Relaxed crystal structures

AgMgGaTe3 (Cm), relaxed in r2SCAN+rVV10:
{"group": "Cm", "cell": {"a": 14.784, "b": 4.408, "c": 6.409, "beta": 115.9}, "sites": [["Ag", "2a", 0, 0, 0], ["Mg", "2a", 0.328, 0, 0.3292], ["Ga", "2a", 0.6594, 0, 0.6423], ["Te", "2a", 0.1619, 0, 0.8896], ["Te", "2a", 0.4988, 0, 0.2574], ["Te", "2a", 0.8239, 0, 0.5852]]}

AgMgGaTe3 (C2221), relaxed in r2SCAN+rVV10:
{"group": "C222_1", "cell": {"a": 6.417, "b": 18.444, "c": 6.319}, "sites": [["Mg", "4b", 0, 0.7542, 0.25], ["Ga", "4b", 0, 0.0785, 0.25], ["Ag", "4b", 0, 0.415, 0.25], ["Te", "4a", 0.2392, 0, 0], ["Te", "8c", 0.2417, 0.8373, 0.5208]]}

CuMgGaTe3 (C2221), relaxed in r2SCAN+rVV10:
{"group": "C222_1", "cell": {"a": 6.116, "b": 18.564, "c": 6.12}, "sites": [["Mg", "4b", 0, 0.7516, 0.25], ["Ga", "4b", 0, 0.078, 0.25], ["Cu", "4b", 0, 0.4209, 0.25], ["Te", "4a", 0.2629, 0, 0], ["Te", "8c", 0.2554, 0.8424, 0.4997]]}
